LiBaGaSb2 (I-4m2)

This crystal was modelled from LiBaInSb2 (I-4m2; itself a constructed crystal) by replacing In by Ga.

We optimised the atoms and lattice with plane-wave r2SCAN in VASP, keeping the symmetry. We then ran the hybrid HSE06 (VASP) on the result. For comparison we relaxed it with PBEsol (Quantum ESPRESSO) and the machine-learned potential MACE-MPA-0.

Computing times, on virtual CPUs of a shared Intel Xeon server
Method | k-points | One run
r2SCAN (VASP) | 8×8×8 | not given
r2SCAN (GPAW) | 8×8×8 | 6.7 min on 8 CPUs
PBEsol (Quantum ESPRESSO) | 8×8×8 | not given
LAK (VASP) | 8×8×8 | not given
B3PW91 (VASP) | 5×5×5 | not given
HSE06 (VASP) | 5×5×5 | not given
MACE-MPA-0 | n/a | under 1 s on 1 CPU
One run is the wall time to compute the 5-atom cell from scratch, at fixed geometry with those k-points, plus any analysis of its bands, orbitals and charges, which differs between methods.

Spin-orbit coupling is left out of the properties listed below, though the crystal holds Sb.

data_LiBaGaSb2
_symmetry_space_group_name_H-M 'I-4m2'
_symmetry_Int_Tables_number 119
_cell_length_a 4.402
_cell_length_b 4.402
_cell_length_c 14.497
_cell_angle_alpha 90
_cell_angle_beta 90
_cell_angle_gamma 90
loop_
_atom_site_label
_atom_site_fract_x
_atom_site_fract_y
_atom_site_fract_z
Li1 0 0 0
Ga1 0 0 0.5
Sb1 0.5 0 0.1159
Ba1 0 0.5 0.25

Li has 4 Sb at 2.77 Å; Ga has 4 Sb at 2.77 Å.

Band gap (eV): r2SCAN gives 0.13, HSE06 gives 0.28, PBEsol gives 0.00
Formation energy (eV/atom): r2SCAN gives −0.798, PBEsol gives −0.663, MACE-MPA-0 gives −0.651
Volume per atom (Å³): r2SCAN gives 28.10, PBEsol gives 27.04, MACE-MPA-0 gives 28.59
Bulk modulus (GPa): PBEsol gives 40, MACE-MPA-0 gives 30
Shear modulus (GPa): PBEsol gives 18, MACE-MPA-0 gives 13
Debye temperature from elasticity (K): PBEsol gives 197, MACE-MPA-0 gives 170
Highest TO phonon at Γ (cm⁻¹): PBEsol gives 320, MACE-MPA-0 gives 300

The r2SCAN gap is so narrow that the bands may be crossed or inverted.

At 0 K, PBEsol finds no imaginary vibration at the zone centre.